Relaxed surfaces of C9Zr4Nb2Sc4F2K (R-3m)

Miller indices refer to the conventional cell with roughly a = 3.3 Å, c = 91.0 Å. A slab's termination, or an adsorbate's site, needn't be the most stable one. Unless it was free, the lattice is the bulk crystal's, which may come from another functional.

A (0001) slab (18 C, 4 F, 2 K, 4 Nb, 8 Sc and 8 Zr atoms), relaxed in r2SCAN+rVV10 with the first 34 atoms held:
44
Lattice="3.2825 0 0 0 5.6855 0 0 0 45.8971" pbc="T T F"
C 0 0 12.157
C 1.641 2.843 12.157
Sc 0 1.895 13.595
Sc 1.641 4.738 13.595
C 1.641 0.948 14.988
C 0 3.79 14.988
Nb 0 0 16.202
Nb 1.641 2.843 16.202
C 0 1.895 17.474
C 1.641 4.738 17.474
Zr 1.641 0.948 18.857
Zr 0 3.79 18.857
C 0 0 20.213
C 1.641 2.843 20.213
Zr 0 1.895 21.584
Zr 1.641 4.738 21.584
C 1.641 0.948 22.949
C 0 3.79 22.949
Zr 0 0 24.313
Zr 1.641 2.843 24.313
C 0 1.895 25.684
C 1.641 4.738 25.684
Zr 1.641 0.948 27.041
Zr 0 3.79 27.041
C 0 0 28.423
C 1.641 2.843 28.423
Nb 0 1.895 29.695
Nb 1.641 4.738 29.695
C 1.641 0.948 30.909
C 0 3.79 30.909
Sc 0 0 32.302
Sc 1.641 2.843 32.302
C 0 1.895 33.74
C 1.641 4.738 33.74
K 0 0.067 7.859
F 1.641 4.816 9.584
F 0 1.843 9.667
Sc 0 3.776 11.044
Sc 1.641 0.96 11.057
Sc 1.641 0.936 34.84
Sc 0 3.805 34.853
F 0 0.053 36.23
F 1.641 2.764 36.313
K 0 1.828 38.038

A (1 0 -1 22) slab (45 C, 10 F, 5 K, 10 Nb, 20 Sc and 20 Zr atoms), relaxed in r2SCAN+rVV10 with the first 22 atoms held:
110
Lattice="3.2825 0 0 0 36.8093 0 0 0 25.5781" pbc="T T F"
Sc 0 31.661 12.466
F 1.641 29.78 12.609
Sc 0 34.784 12.619
C 1.641 36.468 12.612
Nb 0 1.196 12.705
C 1.641 33.061 12.653
C 1.641 2.781 12.766
Zr 0 4.457 12.764
C 1.641 6.112 12.776
Zr 0 7.778 12.781
C 1.641 9.44 12.789
Zr 0 11.101 12.797
C 1.641 12.767 12.802
Zr 0 14.422 12.814
C 1.641 16.098 12.812
K 0 27.844 12.789
Nb 0 17.683 12.873
C 1.641 22.627 12.925
C 1.641 19.22 12.967
Sc 0 20.905 12.959
F 1.641 25.909 12.969
Sc 0 24.028 13.112
K 0 24.483 7.424
F 1.641 26.685 7.846
Sc 0 28.515 7.843
C 1.641 29.856 7.931
Sc 0 31.694 7.992
C 1.641 33.349 8.039
C 1.641 2.883 8.06
Zr 0 4.543 8.133
C 1.641 6.204 8.067
Zr 0 7.87 8.146
C 1.641 9.547 8.092
C 1.641 36.399 8.124
Zr 0 1.242 8.156
Zr 0 11.214 8.196
C 1.641 12.92 8.193
Sc 0 17.707 8.316
C 1.641 19.318 8.293
F 1.641 22.661 8.332
Nb 0 34.855 8.251
Nb 0 14.486 8.444
C 1.641 15.978 8.372
Sc 0 20.761 8.389
F 0 28.183 10.125
Sc 1.641 30.077 10.106
K 1.641 26.115 10.296
C 0 31.456 10.293
Sc 1.641 33.186 10.346
C 0 34.885 10.298
C 0 1.196 10.402
Zr 1.641 2.87 10.429
C 0 4.507 10.385
Zr 1.641 6.167 10.427
C 0 7.825 10.399
C 0 11.152 10.432
Nb 1.641 36.462 10.438
Zr 1.641 9.474 10.454
Zr 1.641 12.775 10.534
C 0 14.476 10.493
Nb 1.641 16.132 10.582
C 0 17.612 10.639
Sc 1.641 19.314 10.602
C 0 21.006 10.577
F 0 24.236 10.626
Sc 1.641 22.426 10.703
C 0 1.268 14.939
Sc 1.641 33.262 14.875
Nb 1.641 2.748 14.996
Zr 1.641 6.105 15.044
F 0 31.453 14.952
C 0 34.683 15.001
Sc 1.641 36.374 14.976
C 0 4.404 15.085
C 0 7.727 15.146
Zr 1.641 9.405 15.124
Zr 1.641 16.009 15.149
Nb 1.641 19.227 15.14
C 0 11.054 15.179
Zr 1.641 12.713 15.151
C 0 14.372 15.193
C 0 17.683 15.176
Sc 1.641 22.503 15.232
C 0 20.804 15.28
C 0 24.233 15.285
K 1.641 29.574 15.282
Sc 1.641 25.612 15.472
F 0 27.506 15.453
Nb 0 4.394 17.134
C 1.641 2.902 17.206
F 1.641 33.028 17.246
Sc 0 34.928 17.189
Sc 0 1.173 17.263
Nb 0 20.833 17.327
C 1.641 36.371 17.285
C 1.641 5.96 17.385
Zr 0 7.666 17.382
Zr 0 11.009 17.432
Zr 0 14.337 17.445
Zr 0 17.637 17.422
C 1.641 9.333 17.486
C 1.641 12.676 17.511
C 1.641 15.996 17.518
C 1.641 19.289 17.454
C 1.641 22.34 17.539
Sc 0 23.995 17.586
C 1.641 25.833 17.648
Sc 0 27.174 17.735
F 1.641 29.003 17.732
K 0 31.206 18.154
